Relaxed structures: Cmcm Pd3Te2(010) on F-43m YNiBi(110)

3 cells of Pd3Te2(010) on 3 of YNiBi(110), with [001] along [1-1-2]; the film is strained by −1.2% and −4.2% in the plane and +3.6% along its normal. The learned potential PET-MAD placed the film on the substrate, for up to three pairs of terminations. DFT then relaxed up to 6 Å on each side of the interface, with the rest of the substrate held and the rest of the film rigid, and the same atoms of each slab alone.

The interface (30 Bi, 30 Ni, 36 Pd, 24 Te and 30 Y atoms), relaxed in r2SCAN+rVV10:
150
Lattice="4.5449 6.4275 0 -9.0898 6.4275 0 0 0 48" pbc="T T F"
Bi -6.817 6.468 6.995
Bi -2.272 6.468 6.995
Bi 2.273 6.468 6.995
Y -2.275 3.206 7.166
Y -6.82 9.633 7.166
Y -2.275 9.633 7.166
Ni -0.003 1.529 7.32
Ni -4.548 7.956 7.32
Ni -0.003 7.956 7.32
Bi -4.548 3.231 9.403
Bi -0.003 3.231 9.403
Ni -6.818 4.821 9.373
Ni -2.273 4.821 9.373
Ni 2.272 4.821 9.373
Y -4.546 6.426 9.383
Y -0.001 6.426 9.383
Y 4.544 6.426 9.383
Bi -4.548 9.659 9.403
Ni 0 1.607 11.68
Y -2.272 3.214 11.68
Y 2.272 3.214 11.68
Bi -6.817 6.428 11.68
Bi -2.273 6.428 11.68
Bi 2.273 6.427 11.68
Ni -4.545 8.034 11.68
Ni 0 8.034 11.68
Y -2.272 9.641 11.68
Y 0 0 13.953
Bi -4.545 3.214 13.953
Bi 0 3.214 13.953
Ni -6.817 4.821 13.953
Ni -2.272 4.821 13.953
Ni 2.272 4.821 13.953
Y -4.545 6.428 13.953
Y 0 6.428 13.953
Bi -4.545 9.641 13.953
Ni 0 1.607 16.225
Y -2.272 3.214 16.225
Y 2.273 3.214 16.225
Bi -6.817 6.428 16.225
Bi -2.273 6.428 16.225
Bi 2.273 6.427 16.225
Ni -4.545 8.034 16.225
Ni 0 8.034 16.225
Y -2.272 9.641 16.225
Y 0 0 18.498
Bi -4.545 3.214 18.498
Bi 0 3.214 18.498
Ni -6.817 4.821 18.498
Ni -2.272 4.821 18.498
Ni 2.272 4.821 18.498
Y -4.545 6.428 18.498
Y 0 6.428 18.498
Bi -4.545 9.641 18.498
Ni 0 1.607 20.77
Y -2.272 3.214 20.77
Y 2.273 3.214 20.77
Bi -6.817 6.428 20.77
Bi -2.273 6.428 20.77
Bi 2.273 6.427 20.77
Ni -4.545 8.034 20.77
Ni 0 8.034 20.77
Y -2.272 9.641 20.77
Bi -0.003 3.207 23.021
Ni -6.813 4.823 23.036
Ni -2.269 4.834 23.035
Ni 2.275 4.825 23.02
Bi -4.545 9.637 23.035
Bi -0.003 9.639 23.036
Y -4.541 12.85 23.039
Y -4.541 6.426 23.066
Y 0.001 6.426 23.056
Ni -0.004 1.585 25.316
Y -2.262 3.193 25.273
Y 2.249 3.181 25.27
Bi -6.842 6.422 25.335
Bi 2.297 6.426 25.31
Ni -4.54 8.018 25.335
Ni 0.016 8.023 25.334
Y -2.278 9.632 25.298
Bi -2.25 6.427 25.36
Ni 2.29 4.778 27.425
Bi -0.01 3.305 27.489
Bi -4.556 3.352 27.476
Ni -6.834 4.836 27.536
Ni -2.223 4.836 27.499
Bi -4.612 9.785 27.474
Y -4.627 6.512 27.702
Y 0.201 6.523 27.735
Y 0.007 0.073 27.756
Te -2.253 6.404 29.512
Pd 2.31 6.024 29.774
Pd -6.575 6.491 29.771
Pd -3.236 10.315 29.796
Pd -0.732 2.075 29.901
Pd -3.114 3.931 29.882
Pd -0.845 8.565 29.864
Te 0.771 4.141 30.819
Te -4.952 8.352 30.794
Te -4.382 12.56 30.981
Te -5.525 4.436 31.146
Te 1.47 8.084 31.183
Pd -0.623 6.354 31.797
Pd -3.581 6.165 31.964
Pd -7.431 8.202 32.057
Pd -2.567 8.708 32.107
Pd -5.942 10.578 32.123
Pd -1.505 3.785 32.177
Pd -4.353 12.652 33.706
Pd -5.847 4.139 33.792
Pd 1.734 8.323 33.817
Te -0.968 7.845 34.132
Te -0.15 2.465 34.18
Te -3.172 4.616 34.184
Te 2.095 5.644 34.191
Te -6.235 6.796 34.172
Te -3.959 9.984 34.16
Pd -0.541 5.16 34.606
Pd -3.598 7.318 34.648
Pd -6.596 9.422 34.71
Pd -1.986 3.105 36.263
Pd -5.016 5.247 36.263
Pd 0.893 7.199 36.262
Pd -8.046 7.39 36.263
Pd -2.137 9.342 36.262
Pd -5.167 11.484 36.262
Te -0.549 5.152 37.351
Te -3.579 7.295 37.351
Te -6.609 9.437 37.351
Te 3.24 7.293 37.553
Te 0.21 9.435 37.553
Te -2.82 11.577 37.553
Pd 0.114 2.876 38.66
Pd -2.916 5.018 38.66
Pd 1.815 5.283 38.66
Pd -5.946 7.161 38.66
Pd -1.214 7.426 38.66
Pd -4.245 9.568 38.66
Pd 3.249 7.288 40.177
Pd 0.219 9.43 40.177
Pd -2.811 11.572 40.177
Te -1.678 3.539 40.845
Te -4.708 5.681 40.845
Te 0.597 6.756 40.838
Te -7.738 7.824 40.845
Te -2.433 8.899 40.838
Te -5.463 11.041 40.838
Pd 0.972 4.074 40.973
Pd -2.058 6.216 40.973
Pd -5.088 8.359 40.973

The strained slab of Cmcm Pd3Te2(010) alone (36 Pd and 24 Te atoms), relaxed in r2SCAN+rVV10:
60
Lattice="4.5449 6.4275 0 -9.0898 6.4275 0 0 0 25.6" pbc="T T F"
Te -1.248 6.147 6.991
Pd -2.738 4.109 7.81
Pd -0.74 2.126 7.92
Te -4.854 8.88 7.929
Pd 2.419 6.093 8.018
Pd -3.479 6.716 8.124
Pd -1.057 8.602 8.123
Pd -6.293 6.761 8.168
Pd -2.967 10.647 8.282
Te 0.916 4.042 8.55
Te -8.775 6.363 8.827
Te -5.046 4.668 8.95
Te 1.438 8.254 8.979
Pd -0.313 6.254 9.532
Pd -5.654 10.537 9.922
Pd -1.331 3.84 10.143
Pd -7.465 8.396 10.088
Pd -2.966 8.559 10.07
Pd -5.802 4.11 11.504
Pd -4.31 12.661 11.541
Pd 1.705 8.354 11.622
Te -1.023 7.802 11.8
Te 2.131 5.659 11.989
Te -6.185 6.794 12.015
Te -3.933 9.983 12.028
Te -0.147 2.473 12.097
Te -3.12 4.633 12.062
Pd -0.492 5.181 12.507
Pd -3.583 7.313 12.554
Pd -6.584 9.465 12.574
Pd -1.976 3.12 14.112
Pd -5.006 5.263 14.112
Pd 0.903 7.215 14.111
Pd -8.036 7.405 14.112
Pd -2.127 9.357 14.111
Pd -5.157 11.5 14.111
Te -0.539 5.168 15.2
Te -3.569 7.31 15.2
Te -6.599 9.453 15.2
Te 3.25 7.308 15.401
Te 0.22 9.451 15.401
Te -2.81 11.593 15.401
Pd 0.124 2.891 16.508
Pd -2.906 5.034 16.508
Pd 1.825 5.299 16.509
Pd -5.936 7.176 16.508
Pd -1.205 7.441 16.509
Pd -4.235 9.584 16.509
Pd 3.259 7.303 18.026
Pd 0.229 9.446 18.026
Pd -2.801 11.588 18.026
Te -1.668 3.555 18.694
Te -4.698 5.697 18.694
Te 0.606 6.772 18.687
Te -7.728 7.84 18.694
Te -2.424 8.915 18.687
Te -5.454 11.057 18.687
Pd 0.982 4.09 18.822
Pd -2.048 6.232 18.822
Pd -5.078 8.374 18.822

The interface (30 Bi, 30 Ni, 36 Pd, 24 Te and 30 Y atoms), relaxed in r2SCAN+rVV10:
150
Lattice="4.5449 6.4275 0 -9.0898 6.4275 0 0 0 50.4" pbc="T T F"
Bi -6.817 6.468 7.322
Bi -2.272 6.468 7.322
Bi 2.273 6.468 7.322
Y -2.275 3.206 7.493
Y -6.82 9.633 7.493
Y -2.275 9.633 7.493
Ni -0.003 1.529 7.647
Ni -4.548 7.956 7.647
Ni -0.003 7.956 7.647
Bi -4.548 3.231 9.73
Bi -0.003 3.231 9.73
Ni -6.818 4.821 9.7
Ni -2.273 4.821 9.7
Ni 2.272 4.821 9.7
Y -4.546 6.426 9.71
Y -0.001 6.426 9.71
Y 4.544 6.426 9.71
Bi -4.548 9.659 9.73
Ni 0 1.607 12.007
Y -2.272 3.214 12.007
Y 2.272 3.214 12.007
Bi -6.817 6.428 12.007
Bi -2.273 6.428 12.007
Bi 2.273 6.427 12.007
Ni -4.545 8.034 12.007
Ni 0 8.034 12.007
Y -2.272 9.641 12.007
Y 0 0 14.28
Bi -4.545 3.214 14.28
Bi 0 3.214 14.28
Ni -6.817 4.821 14.28
Ni -2.272 4.821 14.28
Ni 2.272 4.821 14.28
Y -4.545 6.428 14.28
Y 0 6.428 14.28
Bi -4.545 9.641 14.28
Ni 0 1.607 16.552
Y -2.272 3.214 16.552
Y 2.273 3.214 16.552
Bi -6.817 6.428 16.552
Bi -2.273 6.428 16.552
Bi 2.273 6.427 16.552
Ni -4.545 8.034 16.552
Ni 0 8.034 16.552
Y -2.272 9.641 16.552
Y 0 0 18.824
Bi -4.545 3.214 18.824
Bi 0 3.214 18.824
Ni -6.817 4.821 18.824
Ni -2.272 4.821 18.824
Ni 2.272 4.821 18.824
Y -4.545 6.428 18.824
Y 0 6.428 18.824
Bi -4.545 9.641 18.824
Ni 0 1.607 21.097
Y -2.272 3.214 21.097
Y 2.273 3.214 21.097
Bi -6.817 6.428 21.097
Bi -2.273 6.428 21.097
Bi 2.273 6.427 21.097
Ni -4.545 8.034 21.097
Ni 0 8.034 21.097
Y -2.272 9.641 21.097
Y -0.007 0.005 23.364
Bi -4.537 3.219 23.368
Bi 0.013 3.215 23.357
Ni -6.82 4.821 23.359
Ni -2.259 4.833 23.351
Ni 2.275 4.829 23.378
Y -4.553 6.435 23.364
Y 0.022 6.431 23.369
Bi -4.557 9.653 23.367
Y -2.214 3.215 25.634
Bi -6.854 6.415 25.612
Bi -2.262 6.429 25.588
Ni -4.585 8.075 25.613
Ni 0.046 8.056 25.627
Ni 0.015 1.623 25.653
Y 2.242 3.228 25.685
Bi 2.313 6.428 25.669
Y -2.281 9.6 25.65
Y -4.55 6.535 27.803
Ni -2.253 11.198 27.814
Bi -4.461 3.336 27.851
Ni -2.256 4.891 27.864
Y -0.035 6.541 27.92
Y 0.086 0.192 28.042
Bi -0.002 3.326 28.017
Ni 2.287 4.904 27.99
Bi -4.59 9.781 27.996
Pd -2.215 8.793 29.039
Te -2.359 6.333 29.941
Te -6.677 6.13 29.967
Te 2.256 6.503 29.978
Pd 0.318 8.42 30.246
Pd -4.642 7.955 30.262
Pd -5.996 10.465 30.652
Pd 0.105 0.153 31.224
Pd -0.019 5.952 31.333
Te -3.996 3.752 32.217
Pd -6.807 8.118 32.202
Te 1.352 4.121 32.736
Pd -4.517 6.39 32.709
Te -4.392 9.133 32.737
Pd -1.364 4.044 32.84
Te -1.187 1.418 33.224
Te -7.175 5.725 33.334
Te -1.782 6.71 33.296
Pd 0.652 7.815 33.55
Pd -5.323 11.582 33.542
Pd -1.677 9.465 33.601
Pd -6.675 9.637 35.102
Pd -5.279 5.17 35.203
Pd -8.351 7.372 35.159
Pd -3.645 7.56 35.17
Pd -2.286 3.029 35.27
Pd -0.578 5.37 35.266
Te 0.82 7.417 36.223
Te -2.21 9.559 36.223
Te -5.24 11.702 36.223
Te 0.063 3.13 36.516
Te -2.967 5.272 36.516
Te -5.997 7.415 36.516
Pd -1.381 1.094 37.524
Pd -4.411 3.236 37.524
Pd 1.502 5.166 37.522
Pd -7.441 5.379 37.524
Pd -1.528 7.308 37.522
Pd -4.558 9.451 37.522
Pd 0.061 3.13 39.124
Pd -2.969 5.272 39.124
Pd -5.999 7.415 39.124
Te -2.614 2.556 39.812
Te -5.644 4.699 39.812
Te -0.29 5.845 39.808
Te -8.674 6.841 39.812
Te -3.32 7.988 39.808
Te -6.35 10.13 39.808
Pd 2.334 6.343 40.03
Pd -0.696 8.485 40.03
Pd -3.726 10.628 40.03
Pd -0.722 2.017 41.64
Pd -3.752 4.16 41.64
Pd 0.857 4.255 41.641
Pd -6.782 6.302 41.64
Pd -2.173 6.398 41.641
Pd -5.203 8.54 41.641
Te -1.449 4.205 43.098
Te -4.479 6.347 43.098
Te -7.509 8.489 43.098

The strained slab of Cmcm Pd3Te2(010) alone (36 Pd and 24 Te atoms), relaxed in r2SCAN+rVV10:
60
Lattice="4.5449 6.4275 0 -9.0898 6.4275 0 0 0 26.88" pbc="T T F"
Te 2.406 6.348 6.717
Te -0.629 8.49 6.718
Te -3.658 10.633 6.717
Pd -2.864 2.115 8.153
Pd -5.894 4.26 8.153
Pd 0.094 6.292 8.152
Pd -8.919 6.4 8.152
Pd -2.94 8.438 8.153
Pd -5.968 10.579 8.152
Pd -1.381 4.2 9.656
Pd -4.421 6.35 9.663
Pd -7.443 8.487 9.666
Te -0.98 1.562 9.992
Te -4.008 3.71 9.989
Te 1.239 4.702 9.994
Te -7.042 5.846 9.999
Te -1.793 6.839 9.987
Te -4.819 8.99 9.998
Pd 0.878 7.422 10.695
Pd -2.129 9.55 10.695
Pd -5.177 11.705 10.694
Pd -2.212 3.042 12.282
Pd -5.244 5.185 12.285
Pd -0.568 5.367 12.283
Pd -8.273 7.327 12.285
Pd -3.599 7.512 12.285
Pd -6.627 9.653 12.286
Te 0.881 7.42 13.294
Te -2.149 9.562 13.294
Te -5.179 11.705 13.294
Te 0.124 3.133 13.587
Te -2.906 5.276 13.587
Te -5.936 7.418 13.587
Pd -1.319 1.097 14.595
Pd -4.349 3.239 14.595
Pd 1.563 5.169 14.592
Pd -7.379 5.382 14.595
Pd -1.467 7.312 14.592
Pd -4.497 9.454 14.592
Pd 0.122 3.133 16.195
Pd -2.908 5.276 16.195
Pd -5.938 7.418 16.195
Te -2.553 2.559 16.883
Te -5.583 4.702 16.883
Te -0.229 5.848 16.879
Te -8.613 6.844 16.883
Te -3.259 7.991 16.879
Te -6.289 10.133 16.879
Pd 2.395 6.346 17.101
Pd -0.635 8.488 17.101
Pd -3.665 10.631 17.101
Pd -0.661 2.02 18.711
Pd -3.691 4.163 18.711
Pd 0.918 4.258 18.712
Pd -6.721 6.305 18.711
Pd -2.112 6.401 18.712
Pd -5.142 8.543 18.712
Te -1.388 4.208 20.169
Te -4.418 6.35 20.169
Te -7.448 8.493 20.169

The interface (30 Bi, 30 Ni, 36 Pd, 24 Te and 30 Y atoms), relaxed in r2SCAN+rVV10:
150
Lattice="4.5449 6.4275 0 -9.0898 6.4275 0 0 0 48" pbc="T T F"
Bi -6.817 6.468 6.921
Bi -2.272 6.468 6.921
Bi 2.273 6.468 6.921
Y -2.275 3.206 7.092
Y -6.82 9.633 7.092
Y -2.275 9.633 7.092
Ni -0.003 1.529 7.246
Ni -4.548 7.956 7.246
Ni -0.003 7.956 7.246
Bi -4.548 3.231 9.329
Bi -0.003 3.231 9.329
Ni -6.818 4.821 9.299
Ni -2.273 4.821 9.299
Ni 2.272 4.821 9.299
Y -4.546 6.426 9.309
Y -0.001 6.426 9.309
Y 4.544 6.426 9.309
Bi -4.548 9.659 9.329
Ni 0 1.607 11.606
Y -2.272 3.214 11.606
Y 2.272 3.214 11.606
Bi -6.817 6.428 11.606
Bi -2.273 6.428 11.606
Bi 2.273 6.427 11.606
Ni -4.545 8.034 11.606
Ni 0 8.034 11.606
Y -2.272 9.641 11.606
Y 0 0 13.879
Bi -4.545 3.214 13.879
Bi 0 3.214 13.879
Ni -6.817 4.821 13.879
Ni -2.272 4.821 13.879
Ni 2.272 4.821 13.879
Y -4.545 6.428 13.879
Y 0 6.428 13.879
Bi -4.545 9.641 13.879
Ni 0 1.607 16.151
Y -2.272 3.214 16.151
Y 2.273 3.214 16.151
Bi -6.817 6.428 16.151
Bi -2.273 6.428 16.151
Bi 2.273 6.427 16.151
Ni -4.545 8.034 16.151
Ni 0 8.034 16.151
Y -2.272 9.641 16.151
Y 0 0 18.424
Bi -4.545 3.214 18.424
Bi 0 3.214 18.424
Ni -6.817 4.821 18.424
Ni -2.272 4.821 18.424
Ni 2.272 4.821 18.424
Y -4.545 6.428 18.424
Y 0 6.428 18.424
Bi -4.545 9.641 18.424
Ni 0 1.607 20.696
Y -2.272 3.214 20.696
Y 2.273 3.214 20.696
Bi -6.817 6.428 20.696
Bi -2.273 6.428 20.696
Bi 2.273 6.427 20.696
Ni -4.545 8.034 20.696
Ni 0 8.034 20.696
Y -2.272 9.641 20.696
Ni 2.279 4.822 22.948
Bi -4.536 9.634 22.943
Bi 0.01 9.628 22.943
Bi -0.015 3.202 22.965
Ni -6.808 4.833 22.951
Ni -2.27 4.817 22.978
Y -9.083 6.423 22.98
Y -4.54 6.418 22.991
Y 0.007 6.413 22.98
Y -2.312 3.202 25.248
Ni -4.52 8.025 25.239
Ni 0.005 7.993 25.233
Y -6.812 9.609 25.163
Y -2.237 9.62 25.164
Ni -0.001 1.589 25.258
Bi -6.824 6.428 25.286
Bi -2.244 6.408 25.299
Bi 2.299 6.436 25.271
Bi 0.029 3.346 27.34
Bi -4.521 9.792 27.313
Bi -4.62 3.277 27.439
Ni -6.802 4.844 27.436
Ni 2.323 4.847 27.39
Ni -2.258 4.721 27.679
Y 0.022 6.519 27.681
Y -4.448 6.555 27.655
Y 0.024 0.12 27.806
Te -6.476 5.902 29.735
Pd -2.414 6.495 29.719
Pd -5.989 8.612 29.721
Te 2.524 5.056 29.85
Te -2.722 3.941 30.136
Pd -0.182 4.76 30.08
Te -3.361 8.889 30.173
Te 0.488 2.104 30.325
Te -0.089 7.486 30.667
Pd -0.874 10.098 30.795
Pd 2.552 7.655 30.919
Pd -4.319 12.331 30.925
Pd -3.647 5.435 32.245
Pd -5.064 9.699 32.204
Pd -7.04 7.562 32.446
Pd -0.756 3.412 32.494
Pd -2.183 7.926 32.464
Pd 0.913 5.843 32.565
Te -0.835 10.133 33.477
Te -4.054 11.907 33.486
Te 2.27 7.925 33.606
Te 1.671 3.528 33.68
Te -4.626 7.558 33.654
Te -1.488 5.64 33.753
Pd 0.143 1.489 34.775
Pd -6.35 5.804 34.829
Pd -0.24 7.826 34.784
Pd -3.179 9.684 34.751
Pd -3.08 3.697 34.86
Pd 2.822 5.705 34.911
Pd 1.417 3.543 36.411
Pd -1.613 5.686 36.411
Pd -4.643 7.828 36.411
Te -1.224 3.02 36.925
Te -4.254 5.162 36.925
Te 1.029 6.209 36.925
Te -7.284 7.305 36.925
Te -2 8.351 36.925
Te -5.03 10.494 36.925
Pd 3.688 6.756 37.373
Pd 0.658 8.899 37.373
Pd -2.372 11.041 37.373
Pd 0.612 2.405 38.978
Pd -2.418 4.547 38.978
Pd 2.22 4.683 38.98
Pd -5.448 6.69 38.978
Pd -0.81 6.826 38.98
Pd -3.84 8.968 38.98
Te 3.693 6.756 40.041
Te 0.663 8.899 40.041
Te -2.367 11.041 40.041
Te -0.096 4.624 40.487
Te -3.126 6.767 40.487
Te -6.156 8.909 40.487
Pd -1.543 2.564 41.061
Pd -4.573 4.706 41.061
Pd 1.361 6.672 41.072
Pd -7.603 6.849 41.061
Pd -1.669 8.814 41.072
Pd -4.699 10.957 41.072

The strained slab of Cmcm Pd3Te2(010) alone (36 Pd and 24 Te atoms), relaxed in r2SCAN+rVV10:
60
Lattice="4.5449 6.4275 0 -9.0898 6.4275 0 0 0 25.6" pbc="T T F"
Te 3.229 5.142 6.771
Pd -6.009 9.07 7.768
Te 0.426 2.002 7.944
Te -5.555 6.337 7.945
Pd -2.869 6.738 7.909
Te -2.687 4.141 8.049
Pd 1.083 4.626 8.103
Te -0.191 7.147 8.145
Te -3.285 9.464 8.177
Pd 2.56 7.025 8.59
Pd -4.056 12.192 8.633
Pd -0.559 9.786 8.713
Pd -0.779 3.528 9.89
Pd -6.791 7.598 10.025
Pd -4.075 5.607 10.156
Pd -5.117 10.054 10.211
Pd -2.145 7.965 10.292
Pd 0.675 5.97 10.451
Te 2.358 7.877 11.148
Te -0.754 9.961 11.349
Te -3.821 12.156 11.274
Te 1.491 3.518 11.39
Te -1.685 5.575 11.496
Te -4.564 7.828 11.511
Pd 2.858 5.598 12.526
Pd 0.039 1.497 12.587
Pd -3.004 3.503 12.641
Pd -6.033 5.786 12.581
Pd -0.172 7.665 12.619
Pd -3.125 9.886 12.604
Pd 1.453 3.51 14.174
Pd -1.577 5.652 14.174
Pd -4.607 7.795 14.174
Te -1.188 2.986 14.688
Te -4.218 5.129 14.688
Te 1.066 6.175 14.689
Te -7.248 7.271 14.688
Te -1.964 8.318 14.689
Te -4.994 10.46 14.689
Pd 3.725 6.723 15.136
Pd 0.695 8.865 15.136
Pd -2.335 11.008 15.136
Pd 0.648 2.371 16.741
Pd -2.382 4.513 16.741
Pd 2.256 4.65 16.744
Pd -5.412 6.656 16.741
Pd -0.774 6.792 16.744
Pd -3.804 8.935 16.744
Te 3.729 6.723 17.805
Te 0.7 8.865 17.805
Te -2.33 11.008 17.805
Te -0.059 4.59 18.251
Te -3.089 6.733 18.251
Te -6.119 8.876 18.251
Pd -1.506 2.53 18.825
Pd -4.537 4.673 18.825
Pd 1.397 6.638 18.835
Pd -7.566 6.815 18.825
Pd -1.633 8.78 18.835
Pd -4.663 10.923 18.835
